Relaxed point defects in SiTeS (P21/c)

Each is one defect in a periodic cell, named by the atoms that it adds and removes. Nearby atoms may have rearranged, and its site needn't be the most stable one. Unless it was free, the lattice is the bulk crystal's, which may come from another functional.

Al in place of one Si atom (AlS16Si15Te16, charge +3), loosely relaxed in HSE06:
48
Lattice="5.2319 -7.6883 5.7014 5.2319 7.6883 5.7014 -4.3938 0 12.5922" pbc="T T T"
Te 1.046 0.792 3.481
Te 3.93 4.396 5.621
Te 3.991 -3.258 5.669
S 3.714 0.618 5.825
S -0.911 -0.935 6.502
Si 5.665 0.917 6.628
Al 5.637 -6.853 6.721
Si 3.758 4.789 8.243
Si 3.8 -2.912 8.309
Te 2.387 -0.911 8.691
S 3.042 -4.794 8.893
S 2.989 2.915 8.878
Te 6.235 0.808 9.021
S 5.723 4.685 9.039
S 5.751 -3.005 9.115
Te -1.608 0.877 9.653
Si 4.985 -4.908 9.828
Si 4.939 2.814 9.759
Si 2.417 -0.979 11.222
Si 2.425 6.718 11.222
S 8.861 0.536 11.457
Te 1.005 4.737 11.721
Te 0.981 -2.937 11.757
S 1.732 0.946 11.853
S 4.343 -0.948 12.149
Te 5.077 2.941 12.237
Te 4.991 -4.689 12.309
S -2.914 -0.764 12.451
Si 3.621 -6.696 12.825
Si 3.655 0.974 12.783
Si 1.116 -2.816 14.235
Si 1.119 4.855 14.199
Te 7.643 -0.867 14.386
S 0.332 2.972 14.91
S 0.322 -4.675 14.969
Te -0.175 -0.803 14.971
S 3.064 -2.916 15.108
S 3.072 4.735 15.079
Te 3.688 0.872 15.318
Si 2.288 2.878 15.712
Si 2.283 -4.773 15.789
Si 0.372 -0.913 17.375
Si 0.384 6.775 17.369
S 6.946 0.945 17.552
S 2.328 -0.606 18.176
Te 2.056 3.264 18.348
Te 2.108 -4.395 18.385
Te 5.067 -0.845 20.653

Al in place of one Si atom (AlS16Si15Te16, charge +2, atomic moments summing to 0.6 μB), relaxed in HSE06:
48
Lattice="5.2319 -7.6883 5.7014 5.2319 7.6883 5.7014 -4.3938 0 12.5922" pbc="T T T"
Te 1.043 0.815 3.493
Te 3.982 -3.265 5.641
Te 3.635 4.494 5.625
S 3.84 0.671 5.773
S -0.924 -0.92 6.513
Si 5.828 0.96 6.535
Al 5.603 -6.847 6.728
Si 3.666 4.797 8.166
Si 3.787 -2.92 8.284
Te 2.375 -0.921 8.654
S 3.031 -4.796 8.892
S 2.933 2.92 8.869
S 5.656 4.695 8.942
Te 6.218 0.821 8.979
S 5.724 -2.991 9.12
Te -1.611 0.874 9.689
Si 4.906 2.828 9.681
Si 4.969 -4.897 9.838
Si 2.432 -0.983 11.191
Si 2.395 6.713 11.259
S 8.824 0.635 11.479
Te 0.992 -2.934 11.742
S 1.744 0.932 11.838
Te 0.996 4.731 11.796
S 4.371 -0.938 12.078
Te 5.081 2.951 12.165
Te 4.971 -4.687 12.325
S -3.026 -0.813 12.505
Si 3.684 0.98 12.742
Si 3.603 -6.692 12.854
Si 1.129 -2.829 14.226
Si 1.147 4.839 14.281
Te 7.581 -0.862 14.441
S 0.341 -4.689 14.966
Te -0.162 -0.827 14.968
S 0.4 2.955 15.002
S 3.072 -2.924 15.111
S 3.123 4.731 15.092
Te 3.757 0.872 15.256
Si 2.288 -4.772 15.813
Si 2.379 2.868 15.795
Si 0.42 -0.92 17.371
Si 0.24 6.732 17.462
S 6.917 0.936 17.618
S 2.382 -0.694 18.15
Te 2.351 3.186 18.341
Te 2.116 -4.389 18.409
Te 5.072 -0.864 20.7

Al in place of one Si atom (AlS16Si15Te16, charge +1), relaxed in HSE06:
48
Lattice="5.2319 -7.6883 5.7014 5.2319 7.6883 5.7014 -4.3938 0 12.5922" pbc="T T T"
Te 0.18 0.578 3.361
Si 4.485 -1.007 4.945
Te 3.217 4.682 5.501
Te 3.202 -3.042 5.621
S 3.791 0.879 5.674
Al 5.75 -6.696 6.316
Si 5.811 0.961 6.39
S -0.742 -0.921 6.604
Si -1.484 0.995 7.257
Si 3.823 4.753 7.883
Si 3.386 -2.89 8.106
S 5.775 4.619 8.681
Te 2.206 -0.819 8.78
S 2.913 3.106 8.837
S 5.38 -3.121 8.902
Te 6.084 0.794 8.874
S 2.529 -4.647 9.017
Si 4.924 2.857 9.591
Te -1.347 0.948 9.738
Si 4.478 -4.793 9.827
S 8.92 0.846 11.189
Si 2.421 -0.964 11.273
Si 2.597 6.722 11.366
Te 1.166 4.737 11.727
Te 1.048 -2.931 11.931
S 4.435 -0.904 12.004
S 1.771 0.943 11.98
Te 5.108 2.989 12.076
Te 5.014 -4.672 12.245
S -3.17 -1.021 12.564
Si 3.765 0.99 12.734
Si 1.315 4.804 14.276
Si 1.235 -2.849 14.428
Te 8.144 -0.592 14.459
S 0.652 2.892 14.963
Te -0.156 -0.886 15.056
S 3.289 4.753 15.08
S 0.582 -4.728 15.206
S 3.214 -2.855 15.232
Te 3.99 0.889 15.22
Si 2.609 2.866 15.825
Si 2.55 -4.719 16.048
S 7.071 0.92 17.68
S 2.089 -0.935 18.275
Te 2.757 2.946 18.321
Te 2.795 -4.608 18.531
Te 5.159 -0.931 20.604
Si 5.37 -0.975 23.109

Al in place of one Si atom (AlS16Si15Te16, atomic moments summing to 0.6 μB), relaxed in HSE06:
48
Lattice="5.2319 -7.6883 5.7014 5.2319 7.6883 5.7014 -4.3938 0 12.5922" pbc="T T T"
Te 0.484 0.702 3.349
Si 4.494 -0.993 4.943
Te 3.231 4.683 5.535
Te 3.214 -3.017 5.631
S 3.816 0.899 5.673
Al 5.792 -6.698 6.393
Si 5.83 0.965 6.399
S -0.781 -0.92 6.526
Si -1.507 0.989 7.192
Si 3.671 4.79 7.972
Si 3.436 -2.887 8.12
S 5.657 4.658 8.73
Te 2.183 -0.846 8.775
S 2.867 3.023 8.84
S 5.428 -3.033 8.902
Te 6.105 0.819 8.882
S 2.657 -4.691 8.971
Si 4.875 2.855 9.581
Te -1.348 0.939 9.679
Si 4.638 -4.821 9.751
S 8.959 0.855 11.241
Si 2.41 -0.965 11.266
Si 2.537 6.713 11.3
Te 1.13 4.728 11.772
Te 1.038 -2.935 11.914
S 4.418 -0.915 12.007
S 1.76 0.936 11.99
Te 5.095 2.972 12.072
Te 4.987 -4.668 12.219
S -3.132 -1.008 12.552
Si 3.757 0.981 12.74
Si 1.294 4.799 14.298
Si 1.24 -2.855 14.412
Te 7.871 -0.703 14.463
S 0.641 2.888 15.008
Te -0.153 -0.895 15.05
S 3.278 4.749 15.088
S 0.591 -4.73 15.193
S 3.223 -2.859 15.192
Te 3.985 0.896 15.229
Si 2.605 2.869 15.846
Si 2.57 -4.726 16.02
S 7.025 0.907 17.674
S 2.101 -0.927 18.267
Te 2.772 2.957 18.344
Te 2.818 -4.608 18.485
Te 5.153 -0.938 20.654
Si 5.385 -0.971 23.164

Al in place of one Si atom (AlS16Si15Te16, charge -1), relaxed in HSE06:
48
Lattice="5.2319 -7.6883 5.7014 5.2319 7.6883 5.7014 -4.3938 0 12.5922" pbc="T T T"
Al 0.669 0.96 0.774
Te 0.947 0.875 3.359
Te 3.257 -2.986 5.617
Te 3.23 4.689 5.581
S 3.899 0.922 5.675
S -0.862 -0.906 6.358
Si 5.888 0.965 6.444
Si -1.54 0.992 7.083
Si 3.505 -2.906 8.113
Si 3.471 4.804 8.057
Te 2.154 -0.905 8.741
S 2.797 2.928 8.845
S 5.464 4.756 8.839
S 2.842 -4.782 8.869
S 5.486 -2.935 8.887
Te 6.134 0.889 8.936
Te -1.33 0.902 9.572
Si 4.794 2.878 9.594
Si 4.846 -4.844 9.65
Si 2.37 -0.968 11.234
Si 2.399 6.725 11.243
S 9.042 0.861 11.355
Te 1.017 -2.946 11.887
Te 1.047 4.734 11.853
S 4.359 -0.922 12.014
S 1.709 0.927 11.97
Te 5.029 2.963 12.092
Te 4.971 -4.665 12.155
S -3.073 -1.031 12.547
Si 3.697 0.971 12.75
Si 1.274 -2.873 14.383
Te 7.417 -0.864 14.448
Si 1.245 4.811 14.355
Te -0.082 -0.89 15.043
S 3.276 -2.895 15.103
S 0.598 2.913 15.111
S 3.25 4.755 15.104
S 0.629 -4.744 15.167
Te 3.924 0.891 15.244
Si 2.582 2.888 15.887
Si 2.626 -4.755 15.96
Si 0.164 -0.975 17.537
S 6.944 0.922 17.677
S 2.156 -0.929 18.306
Te 2.883 -4.641 18.403
Te 2.812 2.968 18.384
Te 5.14 -0.91 20.738
Si 5.415 -0.967 23.249
